Relaxed structures: Li4CuNCl2

In Li4CuNCl2, every Li atom was replaced by Na or Ag. Each began in the structure of Li4CuNCl2, and the atoms and the lattice relaxed within its symmetry.

Li4CuNCl2 (Immm), relaxed in AM05 (VASP):
{"group": "Immm", "cell": {"a": 3.612, "b": 5.968, "c": 11.703}, "sites": [["Cl", "4j", 0, 0.5, 0.186], ["Cu", "2a", 0, 0, 0], ["Li", "8l", 0, 0.2764, 0.3731], ["N", "2b", 0, 0.5, 0.5]]}

Li4CuNCl2 (Immm), relaxed in BEEF-vdW (VASP):
{"group": "Immm", "cell": {"a": 3.693, "b": 5.934, "c": 11.617}, "sites": [["Cl", "4j", 0, 0.5, 0.1846], ["Cu", "2a", 0, 0, 0], ["Li", "8l", 0, 0.2768, 0.3724], ["N", "2b", 0, 0.5, 0.5]]}

Li4CuNCl2 (Immm), relaxed in r2SCAN+SOC (our DFT code):
{"group": "Immm", "cell": {"a": 3.618, "b": 5.924, "c": 11.622}, "sites": [["Cl", "4j", 0, 0.5, 0.1856], ["Cu", "2a", 0, 0, 0], ["Li", "8l", 0, 0.2757, 0.3729], ["N", "2b", 0, 0.5, 0.5]]}

Li4CuNCl2 (Immm), relaxed in HSE12s (our DFT code):
{"group": "Immm", "cell": {"a": 3.648, "b": 5.883, "c": 11.552}, "sites": [["Cl", "4j", 0, 0.5, 0.1849], ["Cu", "2a", 0, 0, 0], ["Li", "8l", 0, 0.277, 0.3736], ["N", "2b", 0, 0.5, 0.5]]}

Na4CuNCl2 (Immm), relaxed in PBEsol (our DFT code):
{"group": "Immm", "cell": {"a": 3.633, "b": 6.917, "c": 13.744}, "sites": [["Cl", "4j", 0, 0.5, 0.1978], ["Cu", "2a", 0, 0, 0], ["N", "2b", 0, 0.5, 0.5], ["Na", "8l", 0, 0.27, 0.3712]]}

Na4CuNCl2 (Immm), relaxed in r2SCAN+SOC (our DFT code):
{"group": "Immm", "cell": {"a": 3.649, "b": 6.896, "c": 13.744}, "sites": [["Cl", "4j", 0, 0.5, 0.198], ["Cu", "2a", 0, 0, 0], ["N", "2b", 0, 0.5, 0.5], ["Na", "8l", 0, 0.27, 0.371]]}

Na4CuNCl2 (Immm), relaxed in HSE12s (our DFT code):
{"group": "Immm", "cell": {"a": 3.68, "b": 6.908, "c": 13.704}, "sites": [["Cl", "4j", 0, 0.5, 0.1955], ["Cu", "2a", 0, 0, 0], ["N", "2b", 0, 0.5, 0.5], ["Na", "8l", 0, 0.2713, 0.3718]]}

Ag4CuNCl2 (Immm), unstable to distortion according to a learned potential, relaxed in PBEsol (our DFT code):
{"group": "Immm", "cell": {"a": 3.616, "b": 6.103, "c": 13.728}, "sites": [["Ag", "8l", 0, 0.2375, 0.3907], ["Cl", "4j", 0, 0.5, 0.2047], ["Cu", "2a", 0, 0, 0], ["N", "2b", 0, 0.5, 0.5]]}

Ag4CuNCl2 (Immm), unstable to distortion according to a learned potential, relaxed in AM05 (VASP):
{"group": "Immm", "cell": {"a": 3.627, "b": 6.104, "c": 14.003}, "sites": [["Ag", "8l", 0, 0.2393, 0.3924], ["Cl", "4j", 0, 0.5, 0.1998], ["Cu", "2a", 0, 0, 0], ["N", "2b", 0, 0.5, 0.5]]}

Ag4CuNCl2 (Immm), unstable to distortion according to a learned potential, relaxed in BEEF-vdW (VASP):
{"group": "Immm", "cell": {"a": 3.71, "b": 6.476, "c": 14.281}, "sites": [["Ag", "8l", 0, 0.2444, 0.3907], ["Cl", "4j", 0, 0.5, 0.1999], ["Cu", "2a", 0, 0, 0], ["N", "2b", 0, 0.5, 0.5]]}

Ag4CuNCl2 (Immm), unstable to distortion according to a learned potential, relaxed in r2SCAN+SOC (our DFT code):
{"group": "Immm", "cell": {"a": 3.629, "b": 6.244, "c": 13.922}, "sites": [["Ag", "8l", 0, 0.24, 0.3906], ["Cl", "4j", 0, 0.5, 0.2045], ["Cu", "2a", 0, 0, 0], ["N", "2b", 0, 0.5, 0.5]]}

Ag4CuNCl2 (Immm), unstable to distortion according to a learned potential, relaxed in HSE12s (our DFT code):
{"group": "Immm", "cell": {"a": 3.655, "b": 6.445, "c": 13.988}, "sites": [["Ag", "8l", 0, 0.2535, 0.3872], ["Cl", "4j", 0, 0.5, 0.1948], ["Cu", "2a", 0, 0, 0], ["N", "2b", 0, 0.5, 0.5]]}
